Relaxed point defects in Ba2CaO3 (P-3m1)

Each is one defect in a periodic cell, named by the atoms that it adds and removes. Nearby atoms may have rearranged, and its site needn't be the most stable one. Unless it was free, the lattice is the bulk crystal's, which may come from another functional.

One interstitial F atom (Ba18Ca9FO27, charge -1), relaxed in r2SCAN:
55
Lattice="-11.1831 0 0 -5.5916 -9.6849 0 -5.5916 3.2283 9.2813" pbc="T T T"
Ca -13.027 -9.626 0.016
Ca -9.337 -9.624 0.021
Ca -14.849 -6.474 0.019
Ca -7.519 -6.471 0.018
Ca -13.002 -3.275 0.019
Ca -9.359 -3.279 0.021
Ca -5.587 -3.23 -0.001
O -11.185 -8.614 1.282
O -14.603 -8.437 1.252
O -7.765 -8.429 1.257
O -13.046 -5.384 1.282
O -9.319 -5.383 1.284
O -5.588 -5.357 1.302
O -11.179 -2.514 1.257
O -7.432 -2.168 1.3
O -3.748 -2.173 1.302
F -11.185 -0.002 2.04
Ba -7.461 -4.309 2.948
Ba -5.591 -1.069 2.948
Ba -16.775 -7.476 2.999
Ba -13.015 -7.516 3
Ba -9.355 -7.518 3.001
Ba -14.902 -4.314 2.951
Ba -11.184 -4.345 3.002
Ba -13.1 -1.109 2.999
Ba -9.268 -1.111 3
O -14.901 -6.449 4.638
O -7.466 -6.447 4.636
O -13.054 -3.242 4.639
O -9.313 -3.246 4.64
O -5.591 -3.233 4.599
O -7.438 0.001 4.635
O -3.741 -0.003 4.637
O -11.184 -6.463 4.779
O -11.18 -0.001 4.871
Ba -16.775 -5.382 6.298
Ba -13.061 -5.37 6.319
Ba -9.302 -5.374 6.321
Ba -14.91 -2.151 6.299
Ba -11.184 -2.168 6.347
Ba -7.456 -2.149 6.295
Ba -13.061 1.086 6.342
Ba -9.302 1.085 6.343
Ba -5.589 1.06 6.325
O -18.592 -4.276 7.925
O -14.955 -4.282 7.926
O -16.777 -1.131 7.926
O -11.184 -4.352 8.003
O -13.059 -1.083 7.963
O -9.307 -1.083 7.963
O -14.948 2.174 8.005
O -11.18 2.163 7.962
O -7.412 2.18 8.006
Ca -11.176 -6.456 9.184
Ca -16.775 -3.228 9.272

One interstitial F atom (Ba18Ca9FO27, charge +1), relaxed in r2SCAN:
55
Lattice="-11.1831 0 0 -5.5916 -9.6849 0 -5.5916 3.2283 9.2813" pbc="T T T"
Ca -9.277 -9.658 0.031
Ca -7.501 -6.467 0.021
Ca -9.357 -3.303 0.035
Ca -13.014 -3.17 0.012
Ca -5.597 -3.204 0.022
Ca -7.447 -0.278 0.082
Ca -11.191 -0.068 0.059
F -13.532 -7.806 0.28
O -11.052 -8.633 1.323
O -7.478 -8.606 1.321
O -9.311 -5.383 1.31
O -13.054 -5.257 1.273
O -5.566 -5.344 1.337
O -11.22 -2.204 1.326
O -7.442 -2.222 1.35
O -3.708 -2.131 1.293
O -15.207 -9.024 1.633
Ba -13.117 -7.581 2.865
Ba -16.798 -7.532 2.99
Ba -9.331 -7.51 3.006
Ba -11.202 -4.364 2.968
Ba -14.873 -4.259 3.006
Ba -7.437 -4.341 3.024
Ba -13.026 -1.062 2.991
Ba -5.546 -1.063 2.958
Ba -9.361 -1.23 3.104
O -14.791 -6.443 4.567
O -5.572 -3.205 4.559
O -7.439 0.096 4.556
O -18.641 -6.496 4.715
O -11.148 -6.431 4.659
O -9.353 -3.298 4.74
O -13.041 -3.187 4.67
O -14.917 -0.037 4.66
O -11.167 0.011 4.73
Ba -16.655 -5.46 6.239
Ba -7.431 -1.958 6.191
Ba -12.958 -5.355 6.317
Ba -11.24 -2.148 6.337
Ba -13.085 1.035 6.317
Ba -9.315 1.122 6.336
Ba -5.538 1.16 6.296
Ba -15 -2.202 6.369
Ba -9.181 -5.299 6.478
O -18.245 -3.961 7.406
O -14.838 -4.339 7.989
O -13.088 -1.102 8.015
O -9.353 -1.015 7.963
O -16.768 -0.946 7.971
O -11.239 2.116 8.012
O -14.876 2.175 8.032
O -7.435 2.177 7.977
O -11.116 -4.242 8.069
Ca -16.933 -3.333 9.245
Ca -9.421 -2.938 9.276

One interstitial F atom (Ba18Ca9FO27, atomic moments summing to 0.9 μB), loosely relaxed in r2SCAN:
55
Lattice="-11.1831 0 0 -5.5916 -9.6849 0 -5.5916 3.2283 9.2813" pbc="T T T"
Ca -9.293 -9.659 0.021
Ca -7.495 -6.472 0.021
Ca -9.347 -3.281 0.022
Ca -13.015 -3.167 0.009
Ca -5.593 -3.175 0.012
Ca -11.229 -0.083 0.023
Ca -7.402 -0.229 0.055
F -13.728 -7.813 0.429
O -11.083 -8.643 1.288
O -7.436 -8.613 1.32
O -9.304 -5.368 1.324
O -5.561 -5.332 1.333
O -13.068 -5.217 1.263
O -11.215 -2.172 1.32
O -7.434 -2.195 1.336
O -3.711 -2.113 1.293
O -15.095 -9.096 1.601
Ba -13.067 -7.555 2.934
Ba -16.791 -7.516 3.007
Ba -9.325 -7.517 2.985
Ba -11.206 -4.364 2.962
Ba -7.438 -4.335 3.013
Ba -14.875 -4.244 3.006
Ba -13.049 -1.063 2.993
Ba -5.573 -1.057 2.984
Ba -9.363 -1.266 3.14
O -11.152 -6.453 4.636
O -14.805 -6.443 4.554
O -5.587 -3.206 4.588
O -7.454 0.083 4.565
O -18.605 -6.511 4.661
O -9.335 -3.28 4.715
O -13.03 -3.193 4.668
O -14.911 -0.035 4.664
O -11.154 0.025 4.681
Ba -16.662 -5.429 6.257
Ba -12.963 -5.36 6.305
Ba -11.242 -2.138 6.337
Ba -7.414 -2.01 6.26
Ba -13.068 1.044 6.317
Ba -9.302 1.122 6.319
Ba -5.549 1.122 6.295
Ba -9.201 -5.311 6.448
Ba -14.975 -2.19 6.367
O -18.295 -4.092 7.528
O -9.368 -0.988 7.945
O -14.822 -4.339 7.985
O -13.075 -1.105 8.003
O -16.751 -0.993 7.983
O -11.22 2.115 7.996
O -14.884 2.17 8.018
O -7.424 2.177 7.974
O -11.124 -4.253 8.053
Ca -16.925 -3.313 9.244
Ca -9.434 -2.871 9.253

One interstitial Zn atom (Ba18Ca9O27Zn, charge +2), relaxed in r2SCAN:
55
Lattice="-11.1831 0 0 -5.5916 -9.6849 0 -5.5916 3.2283 9.2813" pbc="T T T"
Ca -7.456 -6.412 0.004
Ca -9.286 -3.26 0.003
Ca -5.632 -3.258 0.002
Ca -1.865 -3.161 0.003
Ca -3.694 -0.02 0.004
Ca -0.032 -0.02 0.001
Zn -13.049 -7.558 0.615
O -7.455 -8.632 1.302
O -14.69 -8.506 1.262
O -11.404 -8.496 1.265
O -13.055 -5.669 1.282
O -9.268 -5.352 1.29
O -5.646 -5.353 1.29
O -7.458 -2.229 1.29
O -11.207 -2.144 1.299
O -3.707 -2.14 1.298
Ba -16.756 -7.528 2.977
Ba -9.337 -7.53 2.975
Ba -14.909 -4.32 2.977
Ba -11.189 -4.322 2.976
Ba -7.456 -4.308 3.042
Ba -13.049 -1.079 2.952
Ba -9.305 -1.074 2.98
Ba -5.609 -1.073 2.977
Ba -13.048 -7.527 3.452
O -18.64 -6.495 4.622
O -13.05 -3.273 4.605
O -16.75 -3.218 4.627
O -9.349 -3.223 4.626
O -11.148 0.019 4.6
O -3.766 0.017 4.6
O -14.979 -6.418 4.721
O -11.115 -6.417 4.722
O -7.459 -0.079 4.714
Ba -14.889 -2.138 6.218
Ba -11.209 -2.137 6.218
Ba -13.048 1.044 6.216
Ba -16.784 -5.381 6.348
Ba -9.312 -5.379 6.349
Ba -13.047 -5.331 6.395
Ba -7.457 -2.15 6.35
Ba -9.368 1.052 6.382
Ba -5.548 1.051 6.384
O -18.636 -4.295 7.975
O -14.882 -4.271 8.008
O -11.21 -4.271 8.008
O -16.731 -1.063 8.008
O -13.049 -1.084 7.954
O -9.367 -1.064 8.007
O -14.902 2.102 8.005
O -11.2 2.103 8.006
O -7.459 2.146 8.01
Ca -16.442 -3.032 9.218
Ca -9.653 -3.027 9.22
Ca -13.051 2.813 9.218

One interstitial Na atom (Ba18Ca9NaO27, charge +1), loosely relaxed in r2SCAN:
55
Lattice="-11.1831 0 0 -5.5916 -9.6849 0 -5.5916 3.2283 9.2813" pbc="T T T"
Ca -7.455 -6.412 -0.001
Ca -9.288 -3.254 0.002
Ca -5.629 -3.253 0.001
Ca -13.048 -3.231 0.032
Ca -11.17 -0.001 0.039
Ca -3.741 0.001 0.046
Na -13.051 -7.554 0.594
O -14.896 -8.616 1.282
O -11.2 -8.606 1.282
O -7.453 -8.616 1.302
O -13.057 -5.417 1.278
O -9.271 -5.353 1.288
O -5.64 -5.354 1.288
O -11.194 -2.159 1.308
O -7.458 -2.222 1.29
O -3.72 -2.159 1.306
Ba -13.05 -1.071 2.929
Ba -16.763 -7.531 2.981
Ba -9.329 -7.533 2.976
Ba -14.913 -4.316 2.988
Ba -11.187 -4.322 2.981
Ba -9.311 -1.072 2.981
Ba -5.6 -1.07 2.976
Ba -7.456 -4.311 3.058
Ba -13.048 -7.529 3.322
O -18.641 -6.48 4.641
O -13.047 -3.254 4.606
O -16.765 -3.219 4.642
O -9.339 -3.228 4.639
O -11.163 0.007 4.605
O -3.752 0.007 4.606
O -14.919 -6.453 4.685
O -11.172 -6.458 4.686
O -7.456 -0.011 4.68
Ba -14.891 -2.143 6.228
Ba -11.207 -2.142 6.23
Ba -13.048 1.048 6.222
Ba -16.766 -5.385 6.34
Ba -9.33 -5.382 6.344
Ba -7.459 -2.135 6.345
Ba -13.046 -5.348 6.392
Ba -9.351 1.064 6.388
Ba -5.568 1.063 6.391
O -18.636 -4.299 7.771
O -14.878 -4.253 8.008
O -11.213 -4.251 8.007
O -16.709 -1.075 8.003
O -13.05 -1.079 7.966
O -9.389 -1.076 8.001
O -14.878 2.093 8.003
O -11.224 2.093 8.004
O -7.46 2.148 7.985
Ca -16.475 -3.051 9.229
Ca -9.618 -3.044 9.228
Ca -13.052 2.859 9.235

One interstitial Li atom (Ba18Ca9LiO27, charge +1), relaxed in r2SCAN:
55
Lattice="-11.1831 0 0 -5.5916 -9.6849 0 -5.5916 3.2283 9.2813" pbc="T T T"
Ca -7.457 -6.426 0.004
Ca -9.298 -3.252 0.005
Ca -5.618 -3.251 0.005
Ca -1.865 -3.204 0.009
Ca -11.181 -0.002 0.007
Ca -3.731 -0.003 0.01
Li -13.053 -7.559 0.574
O -7.455 -8.619 1.312
O -14.744 -8.526 1.256
O -11.353 -8.524 1.258
O -13.051 -5.598 1.269
O -9.292 -5.366 1.29
O -5.622 -5.367 1.289
O -11.196 -2.151 1.313
O -7.457 -2.199 1.288
O -3.717 -2.149 1.312
Ba -16.758 -7.532 2.98
Ba -9.337 -7.533 2.976
Ba -14.907 -4.32 2.979
Ba -11.19 -4.321 2.977
Ba -7.456 -4.309 3.027
Ba -13.049 -1.075 2.956
Ba -9.307 -1.069 2.979
Ba -5.605 -1.069 2.977
Ba -13.047 -7.533 3.252
O -7.458 -6.482 4.626
O -13.048 -3.256 4.619
O -16.762 -3.224 4.629
O -9.337 -3.228 4.628
O -11.162 0.008 4.617
O -3.753 0.008 4.618
O -14.947 -6.436 4.699
O -11.146 -6.435 4.701
O -7.457 -0.05 4.695
Ba -13.048 1.057 6.247
Ba -14.898 -2.147 6.253
Ba -11.198 -2.146 6.253
Ba -16.787 -5.375 6.364
Ba -13.048 -5.357 6.372
Ba -9.308 -5.373 6.365
Ba -7.458 -2.158 6.367
Ba -9.344 1.067 6.361
Ba -5.572 1.067 6.363
O -18.637 -4.298 7.99
O -14.892 -4.279 8.006
O -11.203 -4.278 8.005
O -16.74 -1.069 8.004
O -13.049 -1.082 7.962
O -9.358 -1.069 8.003
O -14.898 2.113 8.001
O -11.202 2.112 8.002
O -7.459 2.145 8.011
Ca -16.562 -3.098 9.258
Ca -9.536 -3.094 9.258
Ca -13.049 2.949 9.258

One interstitial B atom (BBa18Ca9O27, charge +3), relaxed in r2SCAN:
55
Lattice="-11.1831 0 0 -5.5916 -9.6849 0 -5.5916 3.2283 9.2813" pbc="T T T"
Ca -7.457 -6.423 0.01
Ca -9.292 -3.249 0.002
Ca -5.623 -3.248 0.006
B -13.047 -7.54 0.665
O -14.296 -8.26 1.179
O -11.799 -8.262 1.18
O -13.047 -6.096 1.184
O -7.457 -8.652 1.278
O -9.286 -5.36 1.286
O -5.626 -5.364 1.285
O -7.459 -2.196 1.285
O -11.215 -2.137 1.278
O -3.697 -2.134 1.279
Ba -16.765 -7.521 2.977
Ba -9.334 -7.522 2.973
Ba -14.92 -4.324 2.978
Ba -11.181 -4.326 2.978
Ba -7.455 -4.306 2.995
Ba -13.049 -1.08 2.985
Ba -9.304 -1.077 2.979
Ba -5.61 -1.077 2.974
Ba -13.051 -7.53 3.484
O -7.461 -6.515 4.566
O -13.05 -3.29 4.593
O -9.365 -3.208 4.567
O -5.546 -3.201 4.569
O -11.136 0.029 4.594
O -3.778 0.027 4.593
O -15.029 -6.39 4.746
O -11.07 -6.393 4.745
O -7.455 -0.134 4.741
Ba -14.898 -2.141 6.24
Ba -11.197 -2.143 6.238
Ba -13.049 1.053 6.242
Ba -16.801 -5.366 6.36
Ba -9.3 -5.366 6.358
Ba -13.047 -5.31 6.364
Ba -7.458 -2.175 6.36
Ba -9.38 1.039 6.357
Ba -5.532 1.038 6.36
O -13.046 -1.084 7.94
O -14.916 -4.314 7.996
O -11.182 -4.312 7.997
O -16.784 -1.074 8
O -9.314 -1.072 8.001
O -14.92 2.16 7.996
O -11.176 2.16 7.996
O -7.457 2.151 7.998
O -18.639 -4.306 8.429
Ca -16.516 -3.081 9.235
Ca -9.579 -3.081 9.235
Ca -7.458 0.129 9.227
Ca -13.048 2.923 9.232
Ca -9.213 3.165 9.224
Ca -5.702 3.165 9.223

One interstitial Cl atom (Ba18Ca9ClO27, charge -1), loosely relaxed in r2SCAN:
55
Lattice="-11.1831 0 0 -5.5916 -9.6849 0 -5.5916 3.2283 9.2813" pbc="T T T"
Ca -7.453 -6.413 0.102
Ca -10.868 -6.282 0.134
Ca -4.033 -6.258 0.135
Ca -9.284 -3.255 0.101
Ca -13.05 -3.222 0.106
Ca -5.636 -3.245 0.101
Ca -7.47 -0.36 0.143
Ca -11.188 -0.015 0.096
Ca -3.718 -0.005 0.111
O -15.015 -8.707 1.388
O -11.066 -8.668 1.389
O -7.449 -8.661 1.353
O -13.067 -5.254 1.392
O -9.259 -5.346 1.418
O -5.656 -5.345 1.418
O -7.459 -2.227 1.419
O -11.225 -2.135 1.355
O -3.688 -2.13 1.354
Ba -13.052 -7.542 2.856
Ba -16.757 -7.56 3.046
Ba -11.213 -4.307 3.05
Ba -5.576 -1.059 3.047
Ba -9.319 -7.558 3.051
Ba -14.9 -4.299 3.058
Ba -13.051 -1.077 3.052
Ba -9.336 -1.074 3.061
Ba -7.456 -4.315 3.286
O -18.625 -6.8 4.587
O -16.49 -3.051 4.6
O -9.624 -3.077 4.604
O -14.856 -6.482 4.659
O -11.235 -6.494 4.656
O -13.053 -3.252 4.734
O -14.932 0.013 4.736
O -11.164 0.009 4.737
O -7.459 0.053 4.659
O -7.455 -4.311 5.794
Ba -14.887 -2.133 6.35
Ba -7.453 -2.033 6.348
Ba -13.049 1.048 6.35
Ba -16.665 -5.451 6.351
Ba -13.044 -5.379 6.367
Ba -9.435 -5.443 6.353
Ba -11.214 -2.133 6.351
Ba -9.317 1.079 6.36
Ba -5.601 1.079 6.365
O -7.462 2.151 8.008
O -14.889 -4.23 8.091
O -11.197 -4.221 8.095
O -16.704 -1.097 8.094
O -13.048 -1.079 8.122
O -9.396 -1.091 8.09
O -14.862 2.093 8.091
O -11.243 2.097 8.096
Cl -18.642 -4.302 8.565

One interstitial Cl atom (Ba18Ca9ClO27, charge +1), loosely relaxed in r2SCAN:
55
Lattice="-11.1831 0 0 -5.5916 -9.6849 0 -5.5916 3.2283 9.2813" pbc="T T T"
Ca -11.159 -6.504 0.041
Ca -10.869 -0.254 0.029
Ca -3.973 -0.221 0.012
Ca -14.774 -6.481 0.055
Ca -7.079 -6.128 0.07
Ca -12.966 -3.252 0.06
Ca -9.232 -3.33 0.083
Ca -5.494 -3.214 0.066
Ca -7.411 -0.06 0.065
Cl -7.397 -8.661 1.167
O -11.133 -8.701 1.321
O -7.37 -2.18 1.347
O -14.84 -8.737 1.352
O -12.945 -5.463 1.383
O -5.405 -5.363 1.419
O -11.098 -2.181 1.358
O -3.691 -2.158 1.351
O -9.217 -5.285 1.49
Ba -11.125 -4.347 3.047
Ba -7.375 -4.311 3.041
Ba -16.571 -7.553 3.115
Ba -12.994 -7.593 3.051
Ba -9.424 -7.497 3.109
Ba -14.8 -4.33 3.067
Ba -9.227 -1.168 3.051
Ba -5.553 -1.137 3.064
Ba -12.992 -1.23 3.172
O -7.476 -6.603 4.515
O -11.117 -0.017 4.636
O -14.848 -6.468 4.723
O -16.683 -3.289 4.727
O -9.222 -3.301 4.738
O -14.842 -0.064 4.659
O -7.402 -0.042 4.703
O -11.208 -6.488 4.776
O -12.943 -3.254 4.791
Ba -16.971 -5.545 6.173
Ba -13.021 0.983 6.345
Ba -9.328 -5.397 6.39
Ba -14.889 -2.247 6.371
Ba -11.057 -2.151 6.368
Ba -7.381 -2.199 6.409
Ba -9.228 1.041 6.376
Ba -5.538 0.992 6.368
Ba -13.025 -5.384 6.528
O -15.356 -4.686 7.755
O -18.611 -4.337 8.043
O -11.031 -4.218 8.047
O -7.345 2.039 8.007
O -14.804 2.088 8.009
O -11.176 2.051 8.005
O -16.694 -1.14 8.074
O -9.2 -1.083 8.066
O -12.895 -1.027 8.064
O -14.441 -3.799 8.441

One interstitial Cl atom (Ba18Ca9ClO27, atomic moments summing to 0.9 μB), relaxed in r2SCAN:
55
Lattice="-11.1831 0 0 -5.5916 -9.6849 0 -5.5916 3.2283 9.2813" pbc="T T T"
Ca -7.448 -6.41 0.076
Ca -10.863 -6.296 0.135
Ca -4.029 -6.262 0.133
Ca -13.051 -3.284 0.094
Ca -9.323 -3.231 0.091
Ca -5.604 -3.216 0.088
Ca -7.484 -0.331 0.122
Ca -11.223 -0.035 0.116
Ca -3.679 -0.023 0.122
O -15.026 -8.65 1.397
O -7.45 -8.672 1.385
O -11.043 -8.594 1.394
O -9.254 -5.33 1.409
O -5.658 -5.331 1.408
O -7.459 -2.175 1.418
O -11.206 -2.142 1.363
O -3.715 -2.132 1.36
O -13.079 -5.245 1.452
Ba -13.047 -7.523 2.858
Ba -16.765 -7.558 3.039
Ba -9.31 -7.551 3.048
Ba -5.568 -1.027 3.036
Ba -14.929 -4.286 3.092
Ba -11.189 -4.3 3.074
Ba -7.456 -4.28 3.12
Ba -13.053 -1.117 3.054
Ba -9.349 -1.056 3.052
O -18.625 -6.611 4.663
O -14.86 -6.506 4.671
O -11.23 -6.516 4.671
O -13.05 -3.267 4.743
O -16.56 -2.995 4.667
O -9.557 -3.038 4.676
O -7.466 -0.007 4.717
O -14.886 0.064 4.728
O -11.208 0.062 4.725
O -7.448 -4.676 5.598
Ba -7.456 -2.215 6.199
Ba -16.547 -5.498 6.415
Ba -9.545 -5.481 6.405
Ba -13.043 -5.39 6.361
Ba -14.873 -2.111 6.363
Ba -11.226 -2.106 6.368
Ba -9.293 1.015 6.374
Ba -5.626 1.011 6.373
Ba -13.046 1.062 6.391
O -7.459 2.18 8.014
O -14.861 -4.203 8.096
O -11.222 -4.195 8.097
O -16.74 -1.106 8.09
O -9.356 -1.095 8.089
O -13.053 -1.02 8.132
O -14.886 2.111 8.103
O -11.23 2.116 8.112
Cl -18.639 -4.281 8.458

One interstitial Ag atom (AgBa18Ca9O27, charge +1), loosely relaxed in r2SCAN:
55
Lattice="-11.1831 0 0 -5.5916 -9.6849 0 -5.5916 3.2283 9.2813" pbc="T T T"
Ca -7.458 -6.407 0.004
Ca -9.305 -3.285 0.011
Ca -5.616 -3.278 0.01
Ca -13.047 -3.214 0.043
Ca -11.202 -0.004 0.044
Ca -3.709 0.005 0.05
Ag -13.063 -7.682 0.491
O -14.984 -8.656 1.333
O -11.113 -8.626 1.331
O -7.453 -8.631 1.306
O -13.058 -5.375 1.291
O -9.266 -5.35 1.303
O -5.65 -5.348 1.303
O -7.459 -2.285 1.319
O -11.207 -2.15 1.304
O -3.707 -2.147 1.301
Ba -13.049 -1.077 2.937
Ba -16.768 -7.524 2.994
Ba -9.318 -7.523 2.993
Ba -14.92 -4.299 2.99
Ba -11.182 -4.308 2.985
Ba -9.312 -1.077 2.988
Ba -5.6 -1.071 2.978
Ba -7.455 -4.319 3.092
Ba -13.044 -7.485 3.332
O -13.048 -3.254 4.614
O -11.158 0.001 4.608
O -7.457 0.013 4.639
O -3.758 -0.002 4.607
O -18.637 -6.491 4.687
O -14.937 -6.426 4.687
O -11.148 -6.43 4.693
O -16.759 -3.213 4.657
O -9.345 -3.227 4.659
Ba -14.892 -2.144 6.234
Ba -11.207 -2.141 6.234
Ba -13.048 1.023 6.204
Ba -7.458 -2.067 6.308
Ba -16.758 -5.392 6.356
Ba -9.33 -5.385 6.366
Ba -13.043 -5.338 6.403
Ba -9.355 1.079 6.377
Ba -5.563 1.076 6.38
O -18.624 -4.19 7.639
O -14.872 -4.244 8.012
O -11.219 -4.237 8.014
O -16.696 -1.057 8
O -13.051 -1.087 7.982
O -9.403 -1.051 7.998
O -14.879 2.057 7.998
O -11.225 2.058 8
O -7.46 2.149 7.978
Ca -16.453 -3.015 9.232
Ca -9.647 -2.994 9.23
Ca -13.054 2.682 9.22

One interstitial Ag atom (AgBa18Ca9O27, charge +3), relaxed in r2SCAN:
55
Lattice="-11.1831 0 0 -5.5916 -9.6849 0 -5.5916 3.2283 9.2813" pbc="T T T"
Ca -7.454 -6.393 0.015
Ca -9.383 -3.341 0.015
Ca -5.535 -3.333 0.012
Ca -1.864 -3.173 0.001
Ca -3.682 -0.015 0.003
Ca -0.044 -0.03 0
Ag -13.05 -8.12 0.641
O -15.001 -8.571 1.213
O -11.088 -8.532 1.215
O -7.455 -8.604 1.298
O -9.304 -5.353 1.295
O -5.606 -5.352 1.295
O -11.197 -2.136 1.287
O -3.72 -2.135 1.285
O -13.061 -5.511 1.41
O -7.457 -2.314 1.36
Ba -13.052 -1.074 2.922
Ba -16.764 -7.504 2.975
Ba -9.323 -7.502 2.978
Ba -14.921 -4.256 3.003
Ba -11.18 -4.266 2.993
Ba -7.455 -4.327 3.04
Ba -9.306 -1.05 2.962
Ba -5.606 -1.046 2.955
Ba -13.045 -7.352 3.44
O -13.045 -3.223 4.646
O -9.319 -3.183 4.643
O -5.602 -3.172 4.645
O -11.144 0.001 4.574
O -7.462 0.003 4.639
O -3.773 0.001 4.574
O -18.638 -6.493 4.675
O -14.971 -6.383 4.746
O -11.115 -6.384 4.747
Ba -13.048 0.977 6.109
Ba -14.908 -2.142 6.257
Ba -11.188 -2.137 6.262
Ba -7.46 -2.091 6.264
Ba -16.791 -5.361 6.37
Ba -9.302 -5.356 6.374
Ba -13.045 -5.295 6.438
Ba -9.351 1.065 6.369
Ba -5.571 1.059 6.365
O -14.947 2.076 7.93
O -11.169 2.074 7.935
O -14.917 -4.231 7.999
O -11.172 -4.224 8.001
O -18.631 -4.041 7.986
O -16.762 -1.048 8.019
O -13.053 -1.029 7.987
O -9.333 -1.045 8.02
O -7.459 2.163 7.987
Ca -13.061 2.374 9.045
Ca -16.608 -3.017 9.266
Ca -9.482 -3.006 9.264

One interstitial Ag atom (AgBa18Ca9O27, charge +2, atomic moments summing to 0.9 μB), relaxed in r2SCAN:
55
Lattice="-11.1831 0 0 -5.5916 -9.6849 0 -5.5916 3.2283 9.2813" pbc="T T T"
Ca -7.454 -6.396 0.008
Ca -9.376 -3.353 0.008
Ca -5.542 -3.348 0.01
Ca -1.865 -3.196 0.016
Ca -3.676 0.002 0.007
Ca -0.049 -0.011 0.005
Ag -13.049 -8.145 0.667
O -15.022 -8.533 1.225
O -11.069 -8.506 1.229
O -7.455 -8.603 1.297
O -9.307 -5.351 1.296
O -5.604 -5.352 1.295
O -7.459 -2.316 1.349
O -11.189 -2.136 1.291
O -3.726 -2.133 1.288
O -13.06 -5.47 1.391
Ba -13.05 -1.079 2.915
Ba -5.613 -1.037 2.946
Ba -16.772 -7.495 2.986
Ba -9.316 -7.492 2.987
Ba -14.927 -4.253 3.002
Ba -11.175 -4.261 2.997
Ba -7.454 -4.319 3.048
Ba -9.302 -1.038 2.954
Ba -13.046 -7.33 3.449
O -13.046 -3.235 4.641
O -9.312 -3.183 4.646
O -5.606 -3.174 4.649
O -11.142 0.003 4.564
O -7.46 0.019 4.626
O -3.778 0.001 4.563
O -18.638 -6.477 4.693
O -14.983 -6.387 4.753
O -11.104 -6.389 4.754
Ba -13.05 0.966 6.097
Ba -14.905 -2.144 6.257
Ba -11.19 -2.142 6.26
Ba -7.46 -2.088 6.259
Ba -16.792 -5.366 6.37
Ba -9.303 -5.359 6.374
Ba -13.045 -5.296 6.442
Ba -9.346 1.058 6.366
Ba -5.572 1.054 6.366
O -14.944 2.067 7.924
O -11.169 2.062 7.926
O -14.909 -4.239 7.993
O -11.182 -4.234 7.993
O -18.632 -4.053 7.995
O -16.757 -1.058 8.014
O -9.34 -1.054 8.016
O -13.05 -1.035 7.985
O -7.459 2.159 7.988
Ca -13.058 2.36 9.029
Ca -16.607 -3.026 9.272
Ca -9.484 -3.018 9.271

One interstitial P atom (Ba18Ca9O27P, charge -3), loosely relaxed in r2SCAN:
55
Lattice="-11.1831 0 0 -5.5916 -9.6849 0 -5.5916 3.2283 9.2813" pbc="T T T"
Ca -12.705 -3.522 0.05
Ca -9.39 -9.253 0.074
Ca -5.913 -3.402 0.073
O -3.804 -2.167 1.08
O -14.921 -8.606 1.227
O -11.129 -8.471 1.298
O -7.553 -8.497 1.259
O -12.903 -5.412 1.286
O -9.295 -5.384 1.255
O -5.72 -5.364 1.265
O -11.129 -2.338 1.264
O -7.515 -2.281 1.276
Ba -13.107 -1.163 2.641
Ba -14.889 -4.238 2.705
Ba -5.516 -1.113 2.741
Ba -16.771 -7.558 2.999
Ba -11.15 -4.356 3.045
Ba -7.469 -4.317 3.036
Ba -9.343 -1.056 2.967
Ba -13.121 -7.583 3.082
Ba -9.317 -7.527 3.06
O -14.904 -5.905 4.344
O -7.017 -0.262 4.318
O -11.719 -0.241 4.263
O -12.996 -3.234 4.561
O -5.604 -3.228 4.572
O -3.745 0.018 4.597
O -11.138 -6.445 4.686
O -7.514 -6.418 4.663
O -9.324 -3.276 4.651
P -9.43 1.005 5.143
Ba -14.892 -2.158 6.103
Ba -11.117 -1.973 6.149
Ba -7.516 -2.009 6.15
Ba -16.683 -5.497 6.164
Ba -13.125 -5.467 6.194
Ba -5.719 1.046 6.19
Ba -12.885 1.062 6.178
Ba -9.316 -5.37 6.365
Ba -9.27 1.119 7.821
O -14.928 -4.267 7.938
O -16.738 -1.121 7.931
O -13.058 -1.081 7.932
O -18.635 -4.303 7.969
O -11.175 -4.274 7.963
O -14.897 2.159 7.967
O -9.24 -1.35 8.147
O -7.143 2.336 8.078
O -11.408 2.36 8.142
Ca -18.704 -6.397 9.233
Ca -11.102 -6.384 9.207
Ca -20.493 -3.304 9.227
Ca -16.789 -3.246 9.228
Ca -13.047 -3.215 9.23
Ca -14.901 -0.016 9.228

One interstitial P atom (Ba18Ca9O27P, charge -1), loosely relaxed in r2SCAN:
55
Lattice="-11.1831 0 0 -5.5916 -9.6849 0 -5.5916 3.2283 9.2813" pbc="T T T"
Ca -12.936 -3.211 0.01
Ca -9.305 -3.232 0.006
P -14.833 -8.587 1.186
O -7.653 -8.488 1.184
O -11.1 -8.618 1.251
O -9.256 -5.367 1.314
O -12.999 -5.322 1.261
O -5.528 -5.241 1.275
O -11.176 -2.475 1.316
O -7.305 -2.229 1.279
O -3.622 -2.09 1.278
O -10.588 0.294 1.799
Ba -12.791 -0.966 2.833
Ba -14.819 -4.216 2.934
Ba -5.473 -1.046 2.948
Ba -9.265 -7.497 3.015
Ba -12.827 -7.445 3.045
Ba -11.082 -4.333 3.041
Ba -7.4 -4.299 3.003
Ba -16.794 -7.359 3.092
Ba -9.151 -1.203 3.121
O -14.868 -6.392 4.591
O -16.718 -3.216 4.615
O -12.981 -3.136 4.566
O -14.823 0.019 4.556
O -7.31 0.056 4.622
O -7.501 -6.399 4.738
O -11.047 -0.001 4.726
O -11.112 -6.413 4.838
O -9.25 -3.32 4.75
Ba -13.086 -5.29 6.22
Ba -12.969 1.043 6.229
Ba -16.76 -5.329 6.316
Ba -14.846 -2.081 6.26
Ba -11.146 -2.145 6.291
Ba -7.367 -2.095 6.291
Ba -9.228 1.126 6.261
Ba -5.49 1.12 6.349
Ba -9.264 -5.362 6.574
O -14.931 -4.21 7.917
O -11.375 -4.22 7.897
O -18.493 -4.132 7.915
O -16.705 -1.069 7.948
O -9.27 -0.996 7.928
O -14.72 1.97 7.904
O -11.084 2.138 7.926
O -7.446 2.193 7.931
O -13.003 -1.077 7.966
Ca -11.532 -6.228 9.113
Ca -16.737 -3.193 9.246
Ca -13.112 -3.152 9.235
Ca -12.813 2.95 9.244
Ca -14.924 -6.414 9.265
Ca -9.252 -2.89 9.266
Ca -11.138 -0.016 9.252
